Relaxed structures: P-3m1 CaI2(0001) on Pnma GeSe(100)

2 cells of CaI2(0001) on 2 of GeSe(100), with [11-20] along [001]; the film is strained by +2.2% and −2.3% in the plane and −0.1% along its normal. The learned potential PET-MAD placed the film on the substrate, for up to three pairs of terminations. DFT then relaxed up to 6 Å on each side of the interface, with the rest of the substrate held and the rest of the film rigid, and the same atoms of each slab alone.

The interface (6 Ca, 20 Ge, 12 I and 20 Se atoms), relaxed in r2SCAN+rVV10:
58
Lattice="0 4.5711 0 -7.5709 0 0 0 0 60.48" pbc="T T F"
Ge -4.737 2.819 7.378
Ge -0.952 2.819 7.378
Se -6.628 4.536 7.59
Se -2.842 4.536 7.59
Se -4.734 2.262 9.851
Se -0.948 2.262 9.851
Ge -6.627 0.552 10.067
Ge -2.841 0.552 10.067
Ge -4.732 4.04 12.895
Ge -0.946 4.04 12.895
Se -6.625 2.337 13.162
Se -2.839 2.337 13.162
Se -4.732 0.052 15.391
Se -0.946 0.052 15.391
Ge -6.625 1.754 15.659
Ge -2.839 1.754 15.659
Ge -4.732 2.817 18.347
Ge -0.946 2.817 18.347
Se -6.625 4.519 18.614
Se -2.839 4.519 18.614
Se -4.732 2.234 20.843
Se -0.946 2.234 20.843
Ge -6.625 0.531 21.111
Ge -2.839 0.531 21.111
Ge -4.732 4.04 23.799
Ge -0.946 4.04 23.799
Se -6.625 2.337 24.067
Se -2.839 2.337 24.067
Se -4.732 0.052 26.295
Se -0.946 0.052 26.295
Ge -6.625 1.754 26.563
Ge -2.839 1.754 26.563
Ge -4.684 2.83 29.336
Ge -0.9 2.813 29.394
Se -6.585 4.54 29.591
Se -2.786 4.541 29.599
Se -4.683 2.26 31.81
Se -0.896 2.243 31.886
Ge -6.558 0.532 32.06
Ge -2.802 0.534 32.068
I -4.452 1.857 35.583
I -0.679 4.155 35.56
Ca -7.018 1.865 37.336
Ca -3.224 4.147 37.351
I -1.993 1.863 39.12
I -5.788 4.15 39.111
I -4.572 1.871 42.547
I -0.787 4.157 42.547
Ca -7.117 1.871 44.326
Ca -3.332 4.157 44.326
I -2.092 1.872 46.103
I -5.878 4.157 46.103
I -4.663 1.868 49.547
I -0.877 4.154 49.547
Ca -7.215 1.866 51.327
Ca -3.429 4.152 51.327
I -2.199 1.867 53.098
I -5.984 4.153 53.098

The strained slab of P-3m1 CaI2(0001) alone (6 Ca and 12 I atoms), relaxed in r2SCAN+rVV10:
18
Lattice="0 4.5711 0 -7.5709 0 0 0 0 30.72" pbc="T T F"
I -4.445 1.879 6.587
I -0.659 4.164 6.586
Ca -6.996 1.878 8.357
Ca -3.211 4.164 8.359
I -1.98 1.879 10.133
I -5.765 4.165 10.133
I -4.559 1.877 13.583
I -0.773 4.162 13.583
Ca -7.104 1.877 15.362
Ca -3.318 4.162 15.362
I -2.079 1.877 17.139
I -5.865 4.163 17.139
I -4.649 1.874 20.583
I -0.864 4.159 20.583
Ca -7.202 1.872 22.363
Ca -3.416 4.157 22.363
I -2.185 1.873 24.134
I -5.971 4.159 24.134
